Relaxed surfaces of Zn4SeS3 (P-43m)

Miller indices refer to the conventional cell with roughly a = 5.5 Å. A slab's termination, or an adsorbate's site, needn't be the most stable one. Unless it was free, the lattice is the bulk crystal's, which may come from another functional.

A (110) slab (9 S, 3 Se and 12 Zn atoms), relaxed in r2SCAN+rVV10 with the first 8 atoms held:
24
Lattice="5.4366 0 0 0 7.6886 0 0 0 23.5999" pbc="T T F"
Zn 1.394 3.844 10.814
Zn 1.394 0 10.913
S 2.718 1.922 10.864
S 2.718 5.766 10.864
S 0 0 12.786
Zn 4.043 1.873 12.786
Se 0 3.844 12.786
Zn 4.043 5.816 12.786
S 2.799 1.963 6.913
S 2.799 5.725 6.913
Zn 1.815 0 7.406
Zn 1.677 3.844 7.449
Se 5.42 0 8.933
Zn 4.011 1.975 8.882
Zn 4.011 5.713 8.882
S 5.41 3.844 8.956
S 2.685 1.906 14.684
S 2.685 5.782 14.684
Zn 1.312 0 14.77
Zn 1.375 3.844 14.826
Zn 4.412 1.949 16.162
Zn 4.412 5.74 16.162
S 0.053 3.844 16.72
Se 0.102 0 16.875

A (210) slab (30 S, 10 Se and 40 Zn atoms), relaxed in r2SCAN+rVV10:
80
Lattice="10.8733 0 0 0 12.1567 0 0 0 26.0967" pbc="T T F"
S 2.71 4.795 6.762
S 10.719 10.751 6.812
Zn 1.863 6.497 7.79
Zn 9.965 0.305 7.901
Se 0.094 2.453 7.92
Se 5.631 2.501 7.855
S 8.248 8.523 8.023
S 2.815 8.515 8.076
Zn 3.965 1.109 8.401
Zn 1.225 10.116 8.397
Zn 3.921 4.217 8.493
Zn 6.623 7.23 8.535
Zn 9.853 4.061 9.173
Zn 7.281 10.215 9.153
S 0.002 6.104 9.301
S 8.177 0.088 9.434
S 2.532 12.073 9.475
S 5.236 5.979 9.582
Zn 6.726 1.88 9.935
Zn 1.25 1.876 9.967
Zn 3.835 7.911 9.993
Zn 9.502 7.864 9.964
S 2.715 3.628 10.551
S 8.107 3.665 10.604
Se 0.005 9.739 10.593
Se 5.405 9.735 10.578
Zn 1.388 5.482 11.093
Zn 6.796 5.484 11.288
Zn 3.972 11.609 11.26
Zn 9.489 11.596 11.273
S 5.389 1.233 11.764
S 10.838 1.247 11.84
S 8.136 7.307 11.818
S 2.634 7.302 11.873
Zn 3.979 2.994 12.391
Zn 9.421 2.993 12.442
Zn 1.299 9.104 12.516
Zn 6.788 9.094 12.496
Se 10.829 4.892 12.97
S 8.11 10.951 13.038
Se 5.392 4.834 13.126
S 2.673 10.931 13.059
Zn 1.351 0.631 13.6
Zn 6.735 0.621 13.581
Zn 3.984 6.733 13.655
Zn 9.416 6.731 13.706
S 8.071 2.423 14.224
S 2.699 2.418 14.279
S 5.401 8.478 14.257
S 10.825 8.492 14.333
Zn 1.359 4.242 14.809
Zn 4.052 10.286 14.824
Zn 9.409 10.273 14.837
Zn 6.824 4.244 15.003
S 2.67 6.06 15.493
S 8.152 6.097 15.545
Se 5.441 12.143 15.503
Se 10.842 12.147 15.519
Zn 9.271 1.814 16.103
Zn 4.066 1.861 16.133
Zn 6.686 7.849 16.13
Zn 1.289 7.845 16.162
S 10.673 3.747 16.515
S 7.968 9.809 16.622
S 2.74 9.637 16.662
S 5.439 3.621 16.796
Zn 4.416 5.664 16.924
Zn 1.844 11.667 16.944
Zn 1.186 2.495 17.562
Zn 9.358 5.509 17.604
Zn 9.402 8.616 17.696
Zn 6.661 11.766 17.7
S 8.252 1.21 18.021
S 2.811 1.203 18.074
Se 0.195 7.225 18.241
Se 5.531 7.272 18.177
Zn 4.529 9.421 18.196
Zn 7.3 3.229 18.306
S 8.146 4.93 19.335
S 5.282 11.131 19.284

A (100) slab (9 S, 3 Se and 12 Zn atoms), relaxed in r2SCAN+rVV10 with the first 10 atoms held:
24
Lattice="5.4366 0 0 0 5.4366 0 0 0 30.2499" pbc="T T F"
Zn 1.394 1.394 12.407
Zn 4.043 4.043 12.407
S 2.718 0 13.731
S 0 2.718 13.731
Zn 4.043 1.394 15.055
Zn 1.394 4.043 15.055
Se 0 0 16.449
S 2.718 2.718 16.449
Zn 1.394 1.394 17.843
Zn 4.043 4.043 17.843
Zn 4.123 4.123 8.039
S 2.578 0.132 8.228
S 0.132 2.578 8.228
Zn 4.029 1.404 9.596
Zn 1.404 4.029 9.596
S 2.723 2.723 11.021
Se 5.431 5.431 11.003
S 2.712 0.01 19.167
S 0.01 2.712 19.167
Zn 4.08 1.365 20.511
Zn 1.365 4.08 20.511
S 2.878 2.878 21.856
Se 5.252 5.252 22.054
Zn 1.391 1.391 22.154

A (100) slab (9 S, 3 Se and 12 Zn atoms), relaxed in r2SCAN+rVV10:
24
Lattice="5.4366 0 0 0 5.4366 0 0 0 30.2499" pbc="T T F"
S 2.718 0 6.737
Zn 3.651 1.089 8.363
Zn 1.786 4.347 8.363
Se 0 0 9.625
S 2.718 2.718 9.72
Zn 1.341 1.395 11.084
Zn 4.096 4.042 11.084
S 2.718 0 12.382
S 0 2.718 12.433
Zn 4.025 1.382 13.731
Zn 1.412 4.055 13.731
Se 0 0 15.125
S 2.718 2.718 15.125
Zn 1.382 1.412 16.519
Zn 4.055 4.025 16.519
S 2.718 0 17.817
S 0 2.718 17.868
Zn 4.042 1.341 19.166
Zn 1.395 4.096 19.166
S 2.718 2.718 20.53
Se 0 0 20.625
Zn 1.089 1.786 21.887
Zn 4.347 3.651 21.887
S 0 2.718 23.513

A (110) slab (15 S, 5 Se and 20 Zn atoms), relaxed in r2SCAN+rVV10 with the first 16 atoms held:
40
Lattice="5.4366 0 0 0 7.6886 0 0 0 31.2885" pbc="T T F"
S 0 0 12.786
Zn 4.043 1.873 12.786
Se 0 3.844 12.786
Zn 4.043 5.816 12.786
Zn 1.394 0 14.659
S 2.718 1.922 14.708
S 2.718 5.766 14.708
Zn 1.394 3.844 14.757
Se 0 0 16.63
Zn 4.043 1.971 16.63
S 0 3.844 16.63
Zn 4.043 5.717 16.63
Zn 1.394 3.844 18.503
Zn 1.394 0 18.601
S 2.718 1.922 18.552
S 2.718 5.766 18.552
S 2.814 1.966 6.908
S 2.814 5.723 6.908
Zn 1.84 0 7.406
Zn 1.691 3.844 7.454
Se -0.001 0 8.92
Zn 4.034 1.98 8.872
Zn 4.034 5.709 8.872
S 5.434 3.844 8.97
S 2.735 1.914 10.85
Zn 1.417 3.844 10.842
S 2.735 5.774 10.85
Zn 1.385 0 10.916
Zn 4.059 1.87 20.443
Zn 4.059 5.819 20.443
S 0.026 0 20.509
Se 0.029 3.844 20.5
S 2.72 1.907 22.367
S 2.72 5.782 22.367
Zn 1.355 0 22.484
Zn 1.416 3.844 22.535
Zn 4.444 1.95 23.85
Zn 4.444 5.738 23.85
S 0.083 3.844 24.419
Se 0.125 0 24.576
